Relaxed structures from a DFT study of the CsCl-type RuAl(110) / C11b WSi2(110) junction

They can include metastable forms and reference structures, such as a clean host or a free molecule. Learned potentials proposed many of the starting structures, and made any amorphous part.

The stack (55 Al, 55 Ru, 78 Si and 39 W atoms), relaxed in r2SCAN under constraints:
227
Lattice="8.9892 0 0 0.5519 15.5851 0 0 0 33" pbc="T T F"
Al 4.495 0 6.5
Ru 6.971 0.708 6.5
Al 0.459 1.417 6.5
Ru 2.935 2.125 6.5
Al 5.412 2.834 6.5
Ru 7.889 3.542 6.5
Al 1.376 4.25 6.5
Ru 3.853 4.959 6.5
Al 6.33 5.667 6.5
Ru 8.806 6.376 6.5
Al 2.294 7.084 6.5
Ru 4.771 7.793 6.5
Al 7.247 8.501 6.5
Ru 0.735 9.209 6.5
Al 3.211 9.918 6.5
Ru 5.688 10.626 6.5
Al 8.165 11.335 6.5
Ru 1.652 12.043 6.5
Al 4.129 12.751 6.5
Ru 6.606 13.46 6.5
Al 9.082 14.168 6.5
Ru 2.57 14.877 6.5
Ru 0 0 8.602
Al 2.477 0.708 8.602
Ru 4.953 1.417 8.602
Al 7.43 2.125 8.602
Ru 0.918 2.834 8.602
Al 3.394 3.542 8.602
Ru 5.871 4.25 8.602
Al 8.348 4.959 8.602
Ru 1.835 5.667 8.602
Al 4.312 6.376 8.602
Ru 6.788 7.084 8.602
Al 0.276 7.793 8.602
Ru 2.753 8.501 8.602
Al 5.229 9.209 8.602
Ru 7.706 9.918 8.602
Al 1.193 10.626 8.602
Ru 3.67 11.335 8.602
Al 6.147 12.043 8.602
Ru 8.623 12.751 8.602
Al 2.111 13.46 8.602
Ru 4.588 14.168 8.602
Al 7.064 14.877 8.602
Al 4.501 0.015 10.683
Ru 6.97 0.733 10.681
Al 0.456 1.403 10.674
Ru 2.931 2.125 10.698
Al 5.406 2.856 10.702
Ru 7.878 3.548 10.718
Al 1.37 4.243 10.666
Ru 3.851 4.965 10.703
Al 6.32 5.652 10.712
Ru 8.793 6.374 10.709
Al 2.292 7.083 10.652
Ru 4.776 7.794 10.701
Al 7.246 8.505 10.716
Ru 0.726 9.2 10.697
Al 3.216 9.922 10.671
Ru 5.7 10.623 10.713
Al 8.177 11.323 10.691
Ru 1.665 12.042 10.697
Al 4.138 12.767 10.675
Ru 6.614 13.438 10.68
Al 9.084 14.152 10.687
Ru 2.575 14.877 10.701
Ru 1.804 5.69 12.742
Ru 2.759 8.476 12.744
Al 7.074 14.88 12.688
Al 2.454 0.707 12.803
Ru 4.931 1.462 12.803
Al 7.402 2.113 12.846
Ru 0.883 2.828 12.757
Al 3.375 3.581 12.78
Al 4.316 6.345 12.816
Ru 6.77 7.066 12.82
Al 9.234 7.824 12.824
Al 5.245 9.191 12.84
Ru 7.719 9.948 12.85
Al 1.227 10.582 12.769
Ru 3.724 11.345 12.762
Al 6.187 12.064 12.845
Ru 8.661 12.7 12.811
Al 2.151 13.464 12.799
Ru 4.627 14.188 12.783
Ru 9.52 15.567 12.782
Ru 5.86 4.236 12.887
Al 8.315 4.973 12.866
Al 1.343 4.272 14.675
Al 2.261 7.071 14.725
Al 3.27 9.902 14.67
Al 4.382 0.079 14.763
Al 0.429 1.355 14.765
Al 7.152 8.507 14.762
Al 4.196 12.814 14.771
Al 9.237 14.089 14.763
Ru 2.908 2.201 14.941
Al 5.421 2.814 14.934
Al 6.308 5.647 14.895
Al 8.173 11.337 14.941
Ru 1.705 11.967 14.931
Ru 6.87 0.582 14.984
Ru 6.749 13.602 14.976
Ru 7.953 3.482 15.125
Ru 8.76 6.505 15.083
Ru 4.709 7.673 15.068
Ru 0.859 9.236 15.138
Ru 5.667 10.68 15.123
Ru 2.594 14.877 15.069
Ru 3.74 4.947 15.165
Si 3.522 6.435 16.977
Si 1.202 7.701 17.043
Si 0.958 0.02 17.131
Si 1.036 2.597 17.063
Si 3.423 3.672 17.088
Si 5.806 7.874 17.149
Si 1.229 10.539 17.065
Si 3.613 11.589 17.087
Si 3.721 14.18 17.126
Si 8.18 14.26 17.13
Si 6.033 15.505 17.126
W 3.222 1.153 17.201
W 7.79 1.32 17.191
W 1.128 5.094 17.192
W 8.03 9 17.22
W 3.536 9.093 17.187
W 5.872 12.866 17.19
W 1.468 13.051 17.197
Si 7.703 3.907 17.346
Si 7.923 6.402 17.264
Si 5.876 10.306 17.385
Si 6.627 1.918 19.347
Si 4.591 5.758 19.33
W 2.393 7.065 19.315
Si 4.376 0.616 19.401
Si 8.835 0.602 19.423
Si 2.161 1.893 19.405
W 8.954 3.214 19.443
Si 2.269 4.474 19.355
Si 6.678 4.504 19.392
Si 9.061 5.777 19.437
W 6.841 7.098 19.434
Si 4.627 8.392 19.395
Si 9.156 8.389 19.385
Si 2.421 9.697 19.367
Si 2.508 12.289 19.406
Si 7.033 12.276 19.367
Si 4.828 13.582 19.424
Si 9.292 13.559 19.395
W 2.614 14.884 19.438
W 7.111 14.884 19.429
W 4.435 3.187 19.48
Si 6.974 9.713 19.453
W 4.708 10.98 19.476
W 9.232 10.983 19.468
Si 3.443 6.438 21.635
W 3.26 1.245 21.7
W 7.75 1.244 21.705
Si 1.054 2.548 21.699
Si 5.557 2.55 21.693
Si 3.366 3.849 21.666
Si 7.845 3.842 21.666
W 1.159 5.148 21.702
W 5.648 5.153 21.718
Si 7.934 6.438 21.694
Si 1.262 7.733 21.679
Si 5.734 7.735 21.699
W 3.53 9.034 21.698
W 8.032 9.025 21.701
Si 1.324 10.338 21.663
Si 5.822 10.342 21.692
Si 3.624 11.639 21.709
Si 8.123 11.636 21.695
W 1.425 12.941 21.705
W 5.925 12.94 21.705
Si 3.712 14.238 21.688
Si 8.208 14.234 21.689
Si 1.524 15.535 21.687
Si 6.019 15.537 21.689
Si 4.351 0.601 23.965
Si 8.845 0.601 23.965
Si 2.169 1.893 23.965
Si 6.664 1.893 23.965
W 4.453 3.195 23.965
W 8.947 3.195 23.965
Si 2.241 4.497 23.965
Si 6.736 4.497 23.965
Si 4.555 5.789 23.965
Si 9.049 5.789 23.965
W 2.343 7.091 23.965
W 6.838 7.091 23.965
Si 4.627 8.393 23.965
Si 9.121 8.393 23.965
Si 2.445 9.686 23.965
Si 6.94 9.686 23.965
W 4.729 10.988 23.965
W 9.223 10.988 23.965
Si 2.517 12.29 23.965
Si 7.012 12.29 23.965
Si 4.831 13.582 23.965
Si 9.325 13.582 23.965
W 2.619 14.884 23.965
W 7.114 14.884 23.965
W 3.26 1.247 26.242
W 7.755 1.247 26.242
Si 1.049 2.549 26.242
Si 5.543 2.549 26.242
Si 3.362 3.841 26.242
Si 7.857 3.841 26.242
W 1.151 5.143 26.242
W 5.645 5.143 26.242
Si 3.434 6.445 26.242
Si 7.929 6.445 26.242
Si 1.253 7.737 26.242
Si 5.747 7.737 26.242
W 3.536 9.04 26.242
W 8.031 9.04 26.242
Si 1.325 10.342 26.242
Si 5.819 10.342 26.242
Si 3.638 11.634 26.242
Si 8.133 11.634 26.242
W 1.427 12.936 26.242
W 5.921 12.936 26.242
Si 3.71 14.238 26.242
Si 8.205 14.238 26.242
Si 1.529 15.53 26.242
Si 6.023 15.53 26.242

The stack (55 Al, 55 Ru, 78 Si and 39 W atoms), relaxed in r2SCAN under constraints:
227
Lattice="8.9892 0 0 0.5519 15.5851 0 0 0 33" pbc="T T F"
Al 4.495 0 6.5
Ru 6.971 0.708 6.5
Al 0.459 1.417 6.5
Ru 2.935 2.125 6.5
Al 5.412 2.834 6.5
Ru 7.889 3.542 6.5
Al 1.376 4.25 6.5
Ru 3.853 4.959 6.5
Al 6.33 5.667 6.5
Ru 8.806 6.376 6.5
Al 2.294 7.084 6.5
Ru 4.771 7.793 6.5
Al 7.247 8.501 6.5
Ru 0.735 9.209 6.5
Al 3.211 9.918 6.5
Ru 5.688 10.626 6.5
Al 8.165 11.335 6.5
Ru 1.652 12.043 6.5
Al 4.129 12.751 6.5
Ru 6.606 13.46 6.5
Al 9.082 14.168 6.5
Ru 2.57 14.877 6.5
Ru 0 0 8.602
Al 2.477 0.708 8.602
Ru 4.953 1.417 8.602
Al 7.43 2.125 8.602
Ru 0.918 2.834 8.602
Al 3.394 3.542 8.602
Ru 5.871 4.25 8.602
Al 8.348 4.959 8.602
Ru 1.835 5.667 8.602
Al 4.312 6.376 8.602
Ru 6.788 7.084 8.602
Al 0.276 7.793 8.602
Ru 2.753 8.501 8.602
Al 5.229 9.209 8.602
Ru 7.706 9.918 8.602
Al 1.193 10.626 8.602
Ru 3.67 11.335 8.602
Al 6.147 12.043 8.602
Ru 8.623 12.751 8.602
Al 2.111 13.46 8.602
Ru 4.588 14.168 8.602
Al 7.064 14.877 8.602
Al 2.295 7.079 10.642
Al 4.502 0.023 10.698
Ru 6.967 0.701 10.709
Al 0.452 1.405 10.698
Ru 2.927 2.125 10.725
Al 5.406 2.814 10.706
Ru 7.886 3.537 10.707
Al 1.371 4.228 10.674
Ru 3.856 4.939 10.71
Al 6.323 5.635 10.69
Ru 8.803 6.365 10.688
Ru 4.777 7.783 10.684
Al 7.252 8.5 10.66
Ru 0.733 9.212 10.676
Al 3.216 9.931 10.666
Ru 5.693 10.629 10.708
Al 8.172 11.352 10.694
Ru 1.656 12.056 10.694
Al 4.132 12.774 10.677
Ru 6.601 13.449 10.724
Al 9.079 14.16 10.705
Ru 2.577 14.892 10.708
Ru 1.856 5.67 12.72
Ru 6.785 7.084 12.745
Ru 2.775 8.471 12.719
Al 1.215 10.602 12.745
Al 7.415 2.126 12.803
Ru 0.907 2.825 12.816
Ru 5.848 4.211 12.836
Al 8.341 4.965 12.812
Al 4.329 6.343 12.806
Al 0.288 7.823 12.763
Al 5.231 9.163 12.803
Ru 7.698 9.9 12.761
Ru 3.712 11.359 12.756
Al 2.138 13.495 12.798
Ru 4.62 14.204 12.811
Al 7.084 14.832 12.811
Ru 0.551 15.562 12.827
Al 2.468 0.718 12.869
Ru 4.92 1.431 12.878
Al 3.382 3.531 12.873
Al 6.177 12.023 12.875
Ru 8.637 12.729 12.867
Al 3.244 9.913 14.62
Al 1.368 4.325 14.687
Al 6.397 5.686 14.707
Al 2.275 7.097 14.727
Al 7.232 8.47 14.744
Al 4.193 12.809 14.733
Al 0.431 1.388 14.8
Al 8.152 11.151 14.784
Al 4.48 0.01 14.903
Ru 6.921 0.683 14.937
Ru 8.851 6.5 14.899
Ru 1.69 12.057 14.895
Al 9.105 14.166 14.894
Al 5.395 2.853 14.956
Ru 0.891 9.266 15.02
Ru 7.912 3.54 15.089
Ru 3.783 4.981 15.147
Ru 4.723 7.66 15.072
Ru 5.616 10.493 15.11
Ru 2.582 14.894 15.125
Ru 2.863 2.178 15.339
Ru 6.747 13.267 15.381
Si 3.584 11.63 16.835
Si 0.972 2.917 16.892
Si 6.803 15.152 16.893
Si 2.975 0.503 17.004
Si 3.438 6.671 17.023
Si 1.128 8.04 17.05
Si 1.254 10.716 16.952
Si 8.35 12.376 17.009
Si 0.553 0.028 17.122
Si 3.49 3.746 17.115
W 1.129 5.45 17.127
Si 7.841 6.778 17.078
Si 5.75 8.286 17.076
W 3.43 9.279 17.147
W 7.758 1.672 17.185
W 5.635 5.511 17.199
W 7.937 9.527 17.158
Si 6.078 11.421 17.167
W 1.659 13.291 17.219
Si 7.802 4.267 17.294
W 4.589 13.806 17.268
Si 6.611 2.292 19.323
Si 2.258 4.868 19.311
Si 4.528 6.193 19.347
Si 9.037 6.178 19.345
Si 4.606 8.793 19.33
Si 9.078 8.784 19.332
Si 2.394 10.065 19.323
W 9.157 11.403 19.327
Si 9.307 14.014 19.285
W 2.678 15.327 19.345
Si 8.819 0.984 19.382
Si 4.37 1.071 19.406
Si 2.199 2.294 19.437
W 8.999 3.568 19.383
Si 6.71 4.861 19.412
W 2.305 7.469 19.367
W 6.81 7.486 19.383
Si 6.89 10.098 19.359
W 4.705 11.399 19.389
Si 2.517 12.668 19.413
Si 6.988 12.739 19.405
W 4.439 3.601 19.48
W 7.066 15.283 19.452
Si 4.818 14.046 19.634
Si 3.413 6.838 21.637
Si 7.912 6.834 21.649
Si 1.232 8.131 21.631
Si 5.723 8.127 21.643
W 3.517 9.444 21.646
Si 1.303 10.736 21.637
Si 5.806 10.728 21.644
Si 8.117 12.025 21.638
Si 0.963 0.343 21.653
Si 5.456 0.353 21.672
W 3.243 1.634 21.703
W 7.747 1.635 21.667
Si 1.045 2.942 21.668
Si 5.548 2.933 21.677
Si 3.338 4.242 21.652
Si 7.846 4.224 21.652
W 1.127 5.532 21.668
W 5.63 5.536 21.671
W 8.014 9.435 21.66
Si 3.617 12.028 21.667
W 1.414 13.336 21.656
W 5.909 13.32 21.71
Si 3.684 14.643 21.709
Si 8.202 14.625 21.652
Si 4.336 0.991 23.937
Si 8.831 0.991 23.937
Si 2.155 2.283 23.937
Si 6.649 2.283 23.937
W 4.438 3.585 23.937
W 8.933 3.585 23.937
Si 2.227 4.887 23.937
Si 6.721 4.887 23.937
Si 4.54 6.179 23.937
Si 9.034 6.179 23.937
W 2.329 7.482 23.937
W 6.823 7.482 23.937
Si 4.612 8.784 23.937
Si 9.106 8.784 23.937
Si 2.431 10.076 23.937
Si 6.925 10.076 23.937
W 4.714 11.378 23.937
W 9.208 11.378 23.937
Si 2.503 12.68 23.937
Si 6.997 12.68 23.937
Si 4.816 13.972 23.937
Si 9.31 13.972 23.937
W 2.605 15.274 23.937
W 7.099 15.274 23.937
Si 0.962 0.335 26.215
Si 5.457 0.335 26.215
W 3.245 1.637 26.215
W 7.74 1.637 26.215
Si 1.034 2.939 26.215
Si 5.529 2.939 26.215
Si 3.347 4.231 26.215
Si 7.842 4.231 26.215
W 1.136 5.533 26.215
W 5.631 5.533 26.215
Si 3.419 6.836 26.215
Si 7.914 6.836 26.215
Si 1.238 8.128 26.215
Si 5.733 8.128 26.215
W 3.521 9.43 26.215
W 8.016 9.43 26.215
Si 1.31 10.732 26.215
Si 5.805 10.732 26.215
Si 3.623 12.024 26.215
Si 8.118 12.024 26.215
W 1.412 13.326 26.215
W 5.907 13.326 26.215
Si 3.695 14.628 26.215
Si 8.19 14.628 26.215

The stack (54 Al, 54 Ru, 80 Si and 40 W atoms), relaxed in r2SCAN under constraints:
228
Lattice="8.9892 0 0 0.5519 15.5851 0 0 0 33" pbc="T T F"
Al 4.495 0 6.5
Ru 6.971 0.708 6.5
Al 0.459 1.417 6.5
Ru 2.935 2.125 6.5
Al 5.412 2.834 6.5
Ru 7.889 3.542 6.5
Al 1.376 4.25 6.5
Ru 3.853 4.959 6.5
Al 6.33 5.667 6.5
Ru 8.806 6.376 6.5
Al 2.294 7.084 6.5
Ru 4.771 7.793 6.5
Al 7.247 8.501 6.5
Ru 0.735 9.209 6.5
Al 3.211 9.918 6.5
Ru 5.688 10.626 6.5
Al 8.165 11.335 6.5
Ru 1.652 12.043 6.5
Al 4.129 12.751 6.5
Ru 6.606 13.46 6.5
Al 9.082 14.168 6.5
Ru 2.57 14.877 6.5
Ru 0 0 8.602
Al 2.477 0.708 8.602
Ru 4.953 1.417 8.602
Al 7.43 2.125 8.602
Ru 0.918 2.834 8.602
Al 3.394 3.542 8.602
Ru 5.871 4.25 8.602
Al 8.348 4.959 8.602
Ru 1.835 5.667 8.602
Al 4.312 6.376 8.602
Ru 6.788 7.084 8.602
Al 0.276 7.793 8.602
Ru 2.753 8.501 8.602
Al 5.229 9.209 8.602
Ru 7.706 9.918 8.602
Al 1.193 10.626 8.602
Ru 3.67 11.335 8.602
Al 6.147 12.043 8.602
Ru 8.623 12.751 8.602
Al 2.111 13.46 8.602
Ru 4.588 14.168 8.602
Al 7.064 14.877 8.602
Al 4.512 0.045 10.73
Ru 6.973 0.731 10.698
Al 0.453 1.405 10.679
Ru 2.929 2.127 10.709
Al 5.387 2.816 10.694
Ru 7.858 3.524 10.708
Al 1.35 4.253 10.66
Ru 3.848 4.97 10.674
Al 6.325 5.66 10.673
Ru 8.791 6.383 10.696
Al 2.278 7.088 10.664
Ru 4.765 7.796 10.695
Al 7.248 8.509 10.684
Ru 0.733 9.208 10.692
Al 3.214 9.911 10.693
Ru 5.694 10.623 10.714
Al 8.176 11.315 10.686
Ru 1.669 12.048 10.701
Al 4.142 12.783 10.684
Ru 6.615 13.441 10.693
Al 9.092 14.17 10.687
Ru 2.588 14.891 10.714
Al 8.284 4.949 12.741
Al 7.092 14.86 12.706
Ru 8.972 0.019 12.81
Al 2.483 0.726 12.828
Ru 0.879 2.843 12.773
Al 3.352 3.612 12.769
Ru 5.81 4.246 12.784
Ru 1.772 5.665 12.757
Al 4.264 6.368 12.805
Ru 6.767 7.073 12.789
Al 9.233 7.8 12.807
Ru 2.728 8.455 12.784
Al 5.218 9.177 12.842
Ru 7.716 9.891 12.823
Al 1.234 10.59 12.776
Ru 3.72 11.364 12.765
Al 6.194 12.033 12.845
Ru 8.68 12.705 12.787
Al 2.162 13.495 12.807
Ru 4.646 14.21 12.824
Al 7.425 2.138 12.878
Ru 4.99 1.535 12.967
Al 6.267 5.714 14.708
Al 3.282 9.916 14.662
Al 9.21 14.088 14.742
Al 4.352 0.066 14.829
Al 0.425 1.426 14.815
Al 1.219 4.255 14.754
Al 2.102 7.043 14.787
Al 7.227 8.446 14.796
Al 8.215 11.254 14.807
Al 4.199 12.806 14.783
Ru 2.937 2.269 14.912
Ru 1.754 12.024 14.931
Ru 6.87 0.535 14.974
Ru 6.731 13.506 14.992
Ru 3.646 4.972 15.09
Ru 4.661 7.66 15.094
Ru 0.886 9.258 15.09
Ru 5.688 10.589 15.083
Ru 2.535 14.936 15.129
Ru 6.277 3.265 15.255
Si 7.831 4.126 16.82
Si 3.391 6.612 17.038
Si 1.034 7.852 17.046
Si 1.187 10.595 17.012
Si 0.818 0.084 17.146
Si 0.934 2.717 17.12
Si 3.183 3.864 17.07
Si 3.456 11.761 17.078
Si 8.06 14.452 17.059
Si 5.357 0.059 17.184
W 3.122 1.303 17.228
W 7.642 1.458 17.181
Si 5.301 2.609 17.189
W 1.068 5.296 17.205
W 5.567 5.375 17.192
Si 7.825 6.631 17.16
Si 5.698 8.011 17.15
W 3.42 9.244 17.206
W 7.87 9.278 17.236
W 5.724 13.025 17.242
W 1.24 13.134 17.242
Si 3.564 14.331 17.188
Si 7.964 11.857 17.312
Si 5.674 10.472 17.385
Si 8.711 0.77 19.441
Si 2.03 2.069 19.436
Si 6.534 2.088 19.423
W 4.32 3.362 19.429
W 8.808 3.363 19.427
Si 2.123 4.671 19.388
Si 6.624 4.672 19.372
Si 4.425 5.966 19.381
Si 8.919 5.96 19.406
W 2.214 7.268 19.412
Si 4.483 8.551 19.419
Si 9.003 8.565 19.409
Si 2.288 9.852 19.396
Si 2.367 12.45 19.44
Si 4.221 0.758 19.48
W 6.713 7.275 19.452
Si 6.81 9.857 19.506
W 4.573 11.161 19.504
W 9.086 11.157 19.488
Si 6.87 12.466 19.5
Si 4.676 13.743 19.472
Si 9.174 13.757 19.462
W 2.479 15.052 19.466
W 6.98 15.055 19.451
Si 0.833 0.122 21.72
Si 5.332 0.122 21.723
W 3.123 1.423 21.726
W 7.612 1.415 21.722
Si 0.908 2.723 21.697
Si 5.411 2.727 21.706
Si 3.225 4.019 21.71
Si 7.714 4.015 21.697
W 1.014 5.31 21.708
W 5.507 5.311 21.712
Si 3.299 6.613 21.687
Si 7.795 6.611 21.704
Si 1.118 7.905 21.693
Si 5.605 7.904 21.715
W 3.395 9.208 21.724
W 7.896 9.203 21.737
Si 1.191 10.504 21.723
Si 5.677 10.507 21.731
Si 3.485 11.805 21.738
Si 7.992 11.804 21.732
W 1.286 13.112 21.734
W 5.783 13.114 21.744
Si 3.57 14.408 21.725
Si 8.07 14.41 21.734
Si 4.211 0.773 23.993
Si 8.705 0.773 23.993
Si 2.029 2.065 23.993
Si 6.524 2.065 23.993
W 4.313 3.367 23.993
W 8.807 3.367 23.993
Si 2.101 4.669 23.993
Si 6.596 4.669 23.993
Si 4.415 5.961 23.993
Si 8.909 5.961 23.993
W 2.203 7.263 23.993
W 6.698 7.263 23.993
Si 4.487 8.565 23.993
Si 8.981 8.565 23.993
Si 2.305 9.857 23.993
Si 6.8 9.857 23.993
W 4.589 11.159 23.993
W 9.083 11.159 23.993
Si 2.377 12.462 23.993
Si 6.872 12.462 23.993
Si 4.691 13.754 23.993
Si 9.185 13.754 23.993
W 2.479 15.056 23.993
W 6.974 15.056 23.993
Si 0.837 0.117 26.27
Si 5.331 0.117 26.27
W 3.12 1.419 26.27
W 7.615 1.419 26.27
Si 0.909 2.721 26.27
Si 5.403 2.721 26.27
Si 3.222 4.013 26.27
Si 7.717 4.013 26.27
W 1.011 5.315 26.27
W 5.505 5.315 26.27
Si 3.294 6.617 26.27
Si 7.789 6.617 26.27
Si 1.113 7.909 26.27
Si 5.607 7.909 26.27
W 3.396 9.211 26.27
W 7.891 9.211 26.27
Si 1.185 10.513 26.27
Si 5.679 10.513 26.27
Si 3.498 11.805 26.27
Si 7.993 11.805 26.27
W 1.287 13.108 26.27
W 5.781 13.108 26.27
Si 3.57 14.41 26.27
Si 8.065 14.41 26.27

One of the parted halves (55 Al and 55 Ru atoms), relaxed in r2SCAN with the first 44 atoms held:
110
Lattice="8.9892 0 0 0.5519 15.5851 0 0 0 33" pbc="T T F"
Al 4.495 0 6.5
Ru 6.971 0.708 6.5
Al 0.459 1.417 6.5
Ru 2.935 2.125 6.5
Al 5.412 2.834 6.5
Ru 7.889 3.542 6.5
Al 1.376 4.25 6.5
Ru 3.853 4.959 6.5
Al 6.33 5.667 6.5
Ru 8.806 6.376 6.5
Al 2.294 7.084 6.5
Ru 4.771 7.793 6.5
Al 7.247 8.501 6.5
Ru 0.735 9.209 6.5
Al 3.211 9.918 6.5
Ru 5.688 10.626 6.5
Al 8.165 11.335 6.5
Ru 1.652 12.043 6.5
Al 4.129 12.751 6.5
Ru 6.606 13.46 6.5
Al 9.082 14.168 6.5
Ru 2.57 14.877 6.5
Ru 0 0 8.602
Al 2.477 0.708 8.602
Ru 4.953 1.417 8.602
Al 7.43 2.125 8.602
Ru 0.918 2.834 8.602
Al 3.394 3.542 8.602
Ru 5.871 4.25 8.602
Al 8.348 4.959 8.602
Ru 1.835 5.667 8.602
Al 4.312 6.376 8.602
Ru 6.788 7.084 8.602
Al 0.276 7.793 8.602
Ru 2.753 8.501 8.602
Al 5.229 9.209 8.602
Ru 7.706 9.918 8.602
Al 1.193 10.626 8.602
Ru 3.67 11.335 8.602
Al 6.147 12.043 8.602
Ru 8.623 12.751 8.602
Al 2.111 13.46 8.602
Ru 4.588 14.168 8.602
Al 7.064 14.877 8.602
Al 4.498 -0.001 10.688
Ru 6.974 0.708 10.696
Al 0.462 1.416 10.688
Ru 2.938 2.124 10.695
Al 5.416 2.832 10.689
Ru 7.892 3.541 10.696
Al 1.379 4.249 10.689
Ru 3.856 4.958 10.696
Al 6.333 5.666 10.689
Ru 8.809 6.375 10.696
Al 2.297 7.083 10.689
Ru 4.774 7.792 10.696
Al 7.251 8.5 10.688
Ru 0.738 9.208 10.696
Al 3.215 9.917 10.689
Ru 5.691 10.625 10.696
Al 8.168 11.333 10.688
Ru 1.655 12.042 10.696
Al 4.133 12.75 10.688
Ru 6.608 13.459 10.696
Al 9.085 14.167 10.688
Ru 2.573 14.876 10.695
Ru 0.004 -0.001 12.776
Al 2.48 0.708 12.794
Ru 4.956 1.416 12.775
Al 7.434 2.124 12.796
Ru 0.921 2.833 12.775
Al 3.398 3.541 12.794
Ru 5.875 4.249 12.775
Al 8.351 4.958 12.795
Ru 1.839 5.666 12.775
Al 4.316 6.375 12.795
Ru 6.792 7.084 12.775
Al 0.28 7.792 12.796
Ru 2.757 8.5 12.776
Al 5.233 9.209 12.796
Ru 7.71 9.917 12.776
Al 1.198 10.625 12.796
Ru 3.674 11.334 12.776
Al 6.151 12.042 12.794
Ru 8.627 12.75 12.775
Al 2.115 13.459 12.794
Ru 4.592 14.167 12.775
Al 7.068 14.876 12.795
Ru 6.976 0.706 14.877
Al 0.462 1.417 14.857
Ru 2.94 2.124 14.875
Al 5.417 2.831 14.857
Ru 7.893 3.542 14.877
Al 1.38 4.25 14.856
Ru 3.858 4.956 14.876
Al 6.334 5.667 14.856
Ru 8.811 6.377 14.876
Al 2.299 7.082 14.856
Ru 4.775 7.792 14.876
Al 7.251 8.502 14.857
Ru 0.739 9.207 14.877
Al 3.216 9.918 14.858
Ru 5.693 10.628 14.877
Al 8.172 11.332 14.856
Ru 1.658 12.044 14.876
Al 4.133 12.753 14.856
Ru 6.611 13.458 14.876
Al 9.086 14.167 14.856
Ru 2.574 14.877 14.876
Al 5.052 15.583 14.856

One of the parted halves (55 Al and 55 Ru atoms, net moment 11.5 μB), relaxed in r2SCAN with the first 44 atoms held:
110
Lattice="8.9892 0 0 0.5519 15.5851 0 0 0 33" pbc="T T F"
Al 4.495 0 6.5
Ru 6.971 0.708 6.5
Al 0.459 1.417 6.5
Ru 2.935 2.125 6.5
Al 5.412 2.834 6.5
Ru 7.889 3.542 6.5
Al 1.376 4.25 6.5
Ru 3.853 4.959 6.5
Al 6.33 5.667 6.5
Ru 8.806 6.376 6.5
Al 2.294 7.084 6.5
Ru 4.771 7.793 6.5
Al 7.247 8.501 6.5
Ru 0.735 9.209 6.5
Al 3.211 9.918 6.5
Ru 5.688 10.626 6.5
Al 8.165 11.335 6.5
Ru 1.652 12.043 6.5
Al 4.129 12.751 6.5
Ru 6.606 13.46 6.5
Al 9.082 14.168 6.5
Ru 2.57 14.877 6.5
Ru 0 0 8.602
Al 2.477 0.708 8.602
Ru 4.953 1.417 8.602
Al 7.43 2.125 8.602
Ru 0.918 2.834 8.602
Al 3.394 3.542 8.602
Ru 5.871 4.25 8.602
Al 8.348 4.959 8.602
Ru 1.835 5.667 8.602
Al 4.312 6.376 8.602
Ru 6.788 7.084 8.602
Al 0.276 7.793 8.602
Ru 2.753 8.501 8.602
Al 5.229 9.209 8.602
Ru 7.706 9.918 8.602
Al 1.193 10.626 8.602
Ru 3.67 11.335 8.602
Al 6.147 12.043 8.602
Ru 8.623 12.751 8.602
Al 2.111 13.46 8.602
Ru 4.588 14.168 8.602
Al 7.064 14.877 8.602
Al 4.498 -0.001 10.692
Ru 6.974 0.708 10.695
Al 0.462 1.416 10.692
Ru 2.938 2.124 10.694
Al 5.415 2.832 10.692
Ru 7.892 3.541 10.695
Al 1.379 4.249 10.692
Ru 3.856 4.958 10.695
Al 6.332 5.667 10.692
Ru 8.809 6.374 10.695
Al 2.297 7.083 10.692
Ru 4.773 7.792 10.695
Al 7.25 8.5 10.691
Ru 0.738 9.208 10.695
Al 3.214 9.917 10.692
Ru 5.691 10.625 10.695
Al 8.167 11.333 10.692
Ru 1.655 12.042 10.695
Al 4.132 12.75 10.692
Ru 6.608 13.459 10.694
Al 9.085 14.167 10.692
Ru 2.573 14.876 10.694
Al 2.48 0.707 12.788
Ru 4.956 1.415 12.783
Al 7.433 2.124 12.791
Ru 0.921 2.832 12.783
Al 3.398 3.541 12.789
Ru 5.874 4.249 12.782
Al 8.351 4.958 12.79
Ru 1.838 5.666 12.782
Al 4.316 6.375 12.79
Ru 6.792 7.084 12.782
Al 0.28 7.791 12.79
Ru 2.757 8.5 12.783
Al 5.234 9.209 12.791
Ru 7.71 9.916 12.783
Al 1.198 10.625 12.79
Ru 3.674 11.334 12.783
Al 6.151 12.041 12.789
Ru 8.626 12.75 12.782
Al 2.115 13.458 12.789
Ru 4.592 14.166 12.783
Al 7.068 14.875 12.79
Ru 0.556 15.583 12.783
Ru 6.975 0.706 14.879
Al 0.46 1.417 14.863
Ru 2.939 2.123 14.878
Al 5.417 2.831 14.862
Ru 7.892 3.542 14.88
Al 1.379 4.25 14.862
Ru 3.857 4.955 14.878
Al 6.334 5.666 14.862
Ru 8.81 6.376 14.879
Al 2.299 7.081 14.861
Ru 4.774 7.791 14.879
Al 7.25 8.501 14.863
Ru 0.74 9.207 14.879
Al 3.216 9.917 14.864
Ru 5.693 10.627 14.881
Al 8.171 11.332 14.862
Ru 1.658 12.043 14.879
Al 4.133 12.751 14.862
Ru 6.61 13.456 14.879
Al 9.086 14.166 14.862
Ru 2.573 14.877 14.878
Al 5.051 15.582 14.862
